Relaxed point defects in Mg2Ti7O15 (P21/m)

Each is one defect in a periodic cell, named by the atoms that it adds and removes. Nearby atoms may have rearranged, and its site needn't be the most stable one. Unless it was free, the lattice is the bulk crystal's, which may come from another functional.

One O vacancy (Mg8O59Ti28, net moment 8 μB), relaxed in r2SCAN:
95
Lattice="10.4209 0 -0.004 -1.1387 0 10.5288 -5.2104 -10.0022 0.002" pbc="T T T"
O 4.768 -8.875 0.081
O -0.432 -8.862 0.152
O -0.419 -6.138 0.163
O 4.79 -6.131 0.163
Ti 9.204 -0.618 0.425
Ti -1.227 -4.37 0.454
Ti 3.979 -4.369 0.451
Ti 3.967 -0.615 0.461
Mg -1.78 -7.497 0.684
Mg 3.437 -7.505 0.66
O 3.165 -2.491 0.835
O 8.39 -2.507 0.833
O -2.85 -9.326 1.102
O 2.352 -9.333 1.083
O -2.847 -5.678 1.083
O 2.362 -5.659 1.085
O -1.045 -4.326 2.416
O 4.161 -4.318 2.411
O 4.166 -0.673 2.416
O 9.388 -0.671 2.384
O -1.831 -7.501 2.741
O 3.377 -7.499 2.716
Ti 3.114 -2.489 2.829
Ti 8.336 -2.496 2.818
Ti -2.616 -9.312 3.034
Ti 2.595 -9.31 3.009
Ti -2.613 -5.691 3.023
Ti 2.594 -5.688 3.02
O 1.795 -3.813 3.347
O 7.007 -3.814 3.333
O 7.015 -1.179 3.333
O 1.794 -1.174 3.35
O -4.251 -8.875 3.685
O 0.956 -8.883 3.657
O 0.954 -6.112 3.666
O 6.165 -6.114 3.659
Ti 0.131 -4.375 4.005
Ti 5.343 -4.375 3.99
Ti 0.114 -0.604 4.001
Ti 5.352 -0.618 4.004
Mg -0.39 -7.501 4.198
Mg 4.809 -7.494 4.183
O 4.527 -2.497 4.247
O -0.689 -2.487 4.257
O -1.459 -9.357 4.625
O 3.748 -9.341 4.595
O 3.751 -5.663 4.603
O -1.468 -5.649 4.613
O 5.542 -4.353 5.918
O 0.326 -4.345 5.925
O 5.578 -0.652 5.917
O 0.318 -0.629 5.965
O -0.426 -7.499 6.274
O 4.756 -7.519 6.303
Mg -0.743 -2.51 6.347
Mg 4.49 -2.505 6.332
Ti -1.298 -9.396 6.545
Ti 3.973 -9.379 6.513
Ti -1.283 -5.649 6.537
Ti 3.941 -5.613 6.532
O -2.091 -3.89 6.864
O 3.122 -3.884 6.856
O 3.156 -1.113 6.866
O 8.367 -1.114 6.929
O -2.949 -8.809 7.193
O 2.298 -8.819 7.237
O -2.934 -6.189 7.186
O 2.275 -6.184 7.186
Ti 1.479 -4.329 7.497
Ti 6.693 -4.319 7.5
Ti 1.472 -0.707 7.503
Ti 6.704 -0.686 7.501
Ti -4.29 -7.548 7.71
Ti 0.961 -7.518 7.699
O 0.71 -2.496 7.793
O 5.921 -2.506 7.793
O -0.109 -9.324 8.105
O -0.1 -5.681 8.107
O 5.114 -5.681 8.108
O 1.691 -4.34 9.434
O 6.905 -4.347 9.434
O 6.871 -0.662 9.444
O 1.65 -0.629 9.421
O -4.353 -7.535 9.664
O 0.873 -7.503 9.68
Mg 0.615 -2.509 9.842
Mg 5.827 -2.495 9.846
Ti -5.108 -9.378 10.073
Ti 0.062 -9.377 10.073
Ti 0.07 -5.636 10.071
Ti 5.276 -5.623 10.066
O -0.754 -1.139 10.295
O -0.739 -3.87 10.36
O 4.473 -3.867 10.354
O 4.451 -1.132 10.358
